Relaxed structures from a DFT study of a single Cu adatom at a B step (with a triangular microfacet), with Ag in every second site of its edge, of Cu(111)

They can include metastable forms and reference structures, such as a clean host or a free molecule. Learned potentials proposed many of the starting structures, and made any amorphous part.

A clean slab (Ag2Cu94), relaxed in r2SCAN+rVV10 with the first 48 atoms held:
96
Lattice="10.0709 0 0 0 11.8092 0 0 0 24.2" pbc="T T F"
Cu 0 4.294 2
Cu 2.518 4.294 2
Cu 5.035 4.294 2
Cu 7.553 4.294 2
Cu 1.259 6.441 2.38
Cu 3.777 6.441 2.38
Cu 6.294 6.441 2.38
Cu 8.812 6.441 2.38
Cu 0 8.588 2.759
Cu 2.518 8.588 2.759
Cu 5.035 8.588 2.759
Cu 7.553 8.588 2.759
Cu 1.259 10.736 3.139
Cu 3.777 10.736 3.139
Cu 6.294 10.736 3.139
Cu 8.812 10.736 3.139
Cu 0 1.074 3.518
Cu 2.518 1.074 3.518
Cu 5.035 1.074 3.518
Cu 7.553 1.074 3.518
Cu 1.259 3.221 3.898
Cu 3.777 3.221 3.898
Cu 6.294 3.221 3.898
Cu 8.812 3.221 3.898
Cu 0 5.368 4.277
Cu 2.518 5.368 4.277
Cu 5.035 5.368 4.277
Cu 7.553 5.368 4.277
Cu 1.259 7.515 4.657
Cu 3.777 7.515 4.657
Cu 6.294 7.515 4.657
Cu 8.812 7.515 4.657
Cu 0 9.662 5.037
Cu 2.518 9.662 5.037
Cu 5.035 9.662 5.037
Cu 7.553 9.662 5.037
Cu 1.259 0 5.416
Cu 3.777 0 5.416
Cu 6.294 0 5.416
Cu 8.812 0 5.416
Cu 0 2.147 5.796
Cu 2.518 2.147 5.796
Cu 5.035 2.147 5.796
Cu 7.553 2.147 5.796
Cu 1.259 4.294 6.175
Cu 3.777 4.294 6.175
Cu 6.294 4.294 6.175
Cu 8.812 4.294 6.175
Cu 2.52 6.445 6.544
Cu 5.033 6.445 6.544
Cu 7.556 6.445 6.544
Cu 10.069 6.445 6.544
Cu 1.259 8.582 6.921
Cu 3.777 8.582 6.923
Cu 6.294 8.582 6.921
Cu 8.812 8.582 6.923
Cu 0 10.72 7.304
Cu 2.518 10.72 7.304
Cu 5.035 10.72 7.304
Cu 7.553 10.72 7.304
Cu 1.259 1.062 7.67
Cu 3.777 1.062 7.67
Cu 6.294 1.062 7.67
Cu 8.812 1.062 7.67
Cu 2.52 3.216 8.049
Cu 5.033 3.216 8.049
Cu 7.556 3.216 8.049
Cu 10.069 3.216 8.049
Cu 1.259 5.37 8.402
Cu 3.777 5.391 8.444
Cu 6.294 5.37 8.402
Cu 8.812 5.391 8.444
Cu 0.007 7.571 8.83
Cu 2.51 7.571 8.83
Cu 5.043 7.571 8.83
Cu 7.546 7.571 8.83
Cu 1.259 9.681 9.21
Cu 3.777 9.678 9.21
Cu 6.294 9.681 9.21
Cu 8.812 9.678 9.21
Cu 0 11.807 9.552
Cu 2.518 11.807 9.552
Cu 5.035 11.807 9.552
Cu 7.553 11.807 9.552
Cu 1.259 2.123 9.918
Cu 3.777 2.124 9.918
Cu 6.294 2.123 9.918
Cu 8.812 2.124 9.918
Cu 0.006 4.237 10.296
Cu 2.512 4.237 10.296
Cu 5.041 4.237 10.296
Cu 7.548 4.237 10.296
Cu 1.259 6.359 10.581
Cu 6.294 6.359 10.581
Ag 3.777 6.507 10.877
Ag 8.812 6.507 10.877

A clean slab (Ag2Cu94), relaxed in PBEsol with the first 48 atoms held:
96
Lattice="10.08 0 0 0 11.8198 0 0 0 24.2218" pbc="T T F"
Cu 0 4.298 2.002
Cu 2.52 4.298 2.002
Cu 5.04 4.298 2.002
Cu 7.56 4.298 2.002
Cu 1.26 6.447 2.382
Cu 3.78 6.447 2.382
Cu 6.3 6.447 2.382
Cu 8.82 6.447 2.382
Cu 0 8.596 2.762
Cu 2.52 8.596 2.762
Cu 5.04 8.596 2.762
Cu 7.56 8.596 2.762
Cu 1.26 10.745 3.142
Cu 3.78 10.745 3.142
Cu 6.3 10.745 3.142
Cu 8.82 10.745 3.142
Cu 0 1.075 3.521
Cu 2.52 1.075 3.521
Cu 5.04 1.075 3.521
Cu 7.56 1.075 3.521
Cu 1.26 3.224 3.901
Cu 3.78 3.224 3.901
Cu 6.3 3.224 3.901
Cu 8.82 3.224 3.901
Cu 0 5.373 4.281
Cu 2.52 5.373 4.281
Cu 5.04 5.373 4.281
Cu 7.56 5.373 4.281
Cu 1.26 7.522 4.661
Cu 3.78 7.522 4.661
Cu 6.3 7.522 4.661
Cu 8.82 7.522 4.661
Cu 0 9.671 5.041
Cu 2.52 9.671 5.041
Cu 5.04 9.671 5.041
Cu 7.56 9.671 5.041
Cu 1.26 0 5.421
Cu 3.78 0 5.421
Cu 6.3 0 5.421
Cu 8.82 0 5.421
Cu 0 2.149 5.801
Cu 2.52 2.149 5.801
Cu 5.04 2.149 5.801
Cu 7.56 2.149 5.801
Cu 1.26 4.298 6.181
Cu 3.78 4.298 6.181
Cu 6.3 4.298 6.181
Cu 8.82 4.298 6.181
Cu 2.522 6.451 6.55
Cu 5.038 6.451 6.55
Cu 7.562 6.451 6.55
Cu 10.078 6.451 6.55
Cu 1.26 8.59 6.928
Cu 3.78 8.589 6.93
Cu 6.3 8.59 6.928
Cu 8.82 8.589 6.93
Cu -0.001 10.731 7.308
Cu 2.52 10.731 7.308
Cu 5.04 10.731 7.308
Cu 7.56 10.731 7.308
Cu 1.26 1.063 7.675
Cu 3.78 1.063 7.676
Cu 6.3 1.063 7.675
Cu 8.82 1.063 7.676
Cu 2.522 3.219 8.054
Cu 5.038 3.219 8.054
Cu 7.562 3.219 8.054
Cu 10.078 3.219 8.054
Cu 1.26 5.375 8.409
Cu 3.78 5.395 8.448
Cu 6.3 5.375 8.409
Cu 8.82 5.395 8.448
Cu 0.007 7.579 8.842
Cu 2.512 7.579 8.842
Cu 5.048 7.579 8.842
Cu 7.552 7.579 8.842
Cu 1.26 9.694 9.213
Cu 3.78 9.69 9.213
Cu 6.3 9.694 9.213
Cu 8.82 9.69 9.213
Cu 0 0 9.556
Cu 2.52 0 9.556
Cu 5.04 0 9.556
Cu 7.56 0 9.556
Cu 1.26 2.124 9.923
Cu 3.78 2.125 9.924
Cu 6.3 2.124 9.923
Cu 8.82 2.125 9.924
Cu 0.006 4.238 10.303
Cu 2.514 4.238 10.303
Cu 5.046 4.238 10.303
Cu 7.554 4.238 10.303
Cu 1.26 6.359 10.591
Cu 6.3 6.359 10.591
Ag 3.78 6.493 10.867
Ag 8.82 6.493 10.867

A clean slab (Ag2Cu94), relaxed in RPBE with the first 48 atoms held:
96
Lattice="10.3891 0 0 0 12.1823 0 0 0 24.9647" pbc="T T F"
Cu 0 4.43 2.063
Cu 2.597 4.43 2.063
Cu 5.194 4.43 2.063
Cu 7.792 4.43 2.063
Cu 1.299 6.645 2.455
Cu 3.896 6.645 2.455
Cu 6.493 6.645 2.455
Cu 9.091 6.645 2.455
Cu 0 8.86 2.846
Cu 2.597 8.86 2.846
Cu 5.194 8.86 2.846
Cu 7.792 8.86 2.846
Cu 1.299 11.075 3.238
Cu 3.896 11.075 3.238
Cu 6.493 11.075 3.238
Cu 9.091 11.075 3.238
Cu 0 1.107 3.629
Cu 2.597 1.107 3.629
Cu 5.194 1.107 3.629
Cu 7.792 1.107 3.629
Cu 1.299 3.322 4.021
Cu 3.896 3.322 4.021
Cu 6.493 3.322 4.021
Cu 9.091 3.322 4.021
Cu 0 5.537 4.413
Cu 2.597 5.537 4.413
Cu 5.194 5.537 4.413
Cu 7.792 5.537 4.413
Cu 1.299 7.752 4.804
Cu 3.896 7.752 4.804
Cu 6.493 7.752 4.804
Cu 9.091 7.752 4.804
Cu 0 9.967 5.196
Cu 2.597 9.967 5.196
Cu 5.194 9.967 5.196
Cu 7.792 9.967 5.196
Cu 1.299 0 5.587
Cu 3.896 0 5.587
Cu 6.493 0 5.587
Cu 9.091 0 5.587
Cu 0 2.215 5.979
Cu 2.597 2.215 5.979
Cu 5.194 2.215 5.979
Cu 7.792 2.215 5.979
Cu 1.299 4.43 6.37
Cu 3.896 4.43 6.37
Cu 6.493 4.43 6.37
Cu 9.091 4.43 6.37
Cu 2.6 6.647 6.747
Cu 5.192 6.647 6.747
Cu 7.795 6.647 6.747
Cu 10.386 6.647 6.747
Cu 3.896 8.85 7.139
Cu 9.091 8.85 7.139
Cu 1.299 8.85 7.137
Cu 6.493 8.85 7.137
Cu 0 11.061 7.524
Cu 2.598 11.061 7.524
Cu 5.194 11.061 7.524
Cu 7.792 11.061 7.524
Cu 1.299 1.098 7.906
Cu 3.896 1.098 7.906
Cu 6.493 1.098 7.906
Cu 9.091 1.098 7.906
Cu 2.6 3.319 8.298
Cu 5.192 3.319 8.298
Cu 7.795 3.319 8.298
Cu 10.386 3.319 8.298
Cu 1.299 5.541 8.663
Cu 6.493 5.541 8.663
Cu 3.896 5.564 8.71
Cu 9.091 5.564 8.71
Cu 0.007 7.811 9.112
Cu 2.59 7.811 9.112
Cu 5.202 7.811 9.112
Cu 7.785 7.811 9.112
Cu 1.299 9.994 9.483
Cu 3.896 9.99 9.483
Cu 6.493 9.994 9.483
Cu 9.091 9.99 9.483
Cu 0 0 9.842
Cu 2.598 0 9.842
Cu 5.194 0 9.842
Cu 7.792 0 9.842
Cu 1.299 2.189 10.223
Cu 3.896 2.191 10.224
Cu 6.493 2.189 10.223
Cu 9.091 2.191 10.224
Cu 0.006 4.365 10.617
Cu 2.591 4.365 10.617
Cu 5.201 4.365 10.617
Cu 7.786 4.365 10.617
Cu 1.299 6.546 10.912
Cu 6.493 6.546 10.912
Ag 3.896 6.697 11.234
Ag 9.091 6.697 11.234
